Relaxed crystal structures

GaAlF4 (Cmcm), relaxed in r2SCAN:
{"group": "Cmcm", "cell": {"a": 3.589, "b": 18.808, "c": 5.168}, "sites": [["Ga", "4c", 0, 0.3155, 0.25], ["Al", "4c", 0, 0.0678, 0.25], ["F", "4a", 0, 0, 0], ["F", "4c", 0.5, 0.0666, 0.25], ["F", "8f", 0, 0.135, 0.0042]]}

Al(HF2)F2 (C2/m), relaxed in r2SCAN:
{"group": "C2/m", "cell": {"a": 5.092, "b": 5.085, "c": 5.307, "beta": 109.16}, "sites": [["H", "2c", 0, 0, 0.5], ["Al", "2a", 0, 0, 0], ["F", "4e", 0.25, 0.25, 0], ["F", "4i", 0.1269, 0, 0.3599]]}

Al(HF2)F2 (P21/c), relaxed in r2SCAN:
{"group": "P2_1/c", "cell": {"a": 5.27, "b": 4.905, "c": 5.038, "beta": 103.51}, "sites": [["Al", "2a", 0, 0, 0], ["H", "2b", 0.5, 0, 0], ["F", "4e", 0.0584, 0.2101, 0.7281], ["F", "4e", 0.3426, 0.5838, 0.5975]]}

Sc(HF2)F2 (C2/m), relaxed in r2SCAN:
{"group": "C2/m", "cell": {"a": 5.707, "b": 5.676, "c": 5.861, "beta": 106.33}, "sites": [["H", "2c", 0, 0, 0.5], ["Sc", "2a", 0, 0, 0], ["F", "4e", 0.25, 0.25, 0], ["F", "4i", 0.1017, 0, 0.3597]]}

Ti(HF2)F2 (C2/m), relaxed in r2SCAN:
{"group": "C2/m", "cell": {"a": 5.433, "b": 5.63, "c": 5.567, "beta": 110.6}, "sites": [["H", "2c", 0, 0, 0.5], ["Ti", "2a", 0, 0, 0], ["F", "4e", 0.25, 0.25, 0], ["F", "4i", 0.1323, 0, 0.3813]]}

V(HF2)F2 (C2/m), relaxed in r2SCAN:
{"group": "C2/m", "cell": {"a": 5.502, "b": 5.444, "c": 5.428, "beta": 111.17}, "sites": [["H", "2c", 0, 0, 0.5], ["V", "2a", 0, 0, 0], ["F", "4e", 0.25, 0.25, 0], ["F", "4i", 0.1331, 0, 0.3814]]}

V(HF2)F2 (C2/c), relaxed in r2SCAN:
{"group": "C2/c", "cell": {"a": 10.58, "b": 5.327, "c": 5.37, "beta": 99.19}, "sites": [["V", "4c", 0.25, 0.25, 0], ["H", "4e", 0, 0.7527, 0.25], ["F", "8f", 0.0639, 0.2483, 0.9408], ["F", "8f", 0.251, 0.0465, 0.7055]]}

Sc(HF2)F2 (R3), relaxed in r2SCAN:
{"group": "R3", "cell": {"a": 16.581, "c": 4.026}, "sites": [["Sc", "9b", 0.1318, 0.1409, 0], ["H", "9b", 0.3319, 0.2013, 0.1689], ["F", "9b", 0.2687, 0.1866, -0.0002], ["F", "9b", 0.1575, 0.2746, -0.0077], ["F", "9b", 0.1, 0.0068, 0.0006], ["F", "9b", 0.1318, 0.1421, 0.4996]]}

Al(HF2)F2 (R3), relaxed in r2SCAN:
{"group": "R3", "cell": {"a": 14.779, "c": 3.599}, "sites": [["Al", "9b", 0.1246, 0.1451, 0], ["H", "9b", 0.3279, 0.1983, 0.1731], ["F", "9b", 0.2634, 0.2014, -0.0099], ["F", "9b", 0.1406, 0.2755, -0.0021], ["F", "9b", 0.1065, 0.015, 0.0005], ["F", "9b", 0.1239, 0.1452, 0.4992]]}
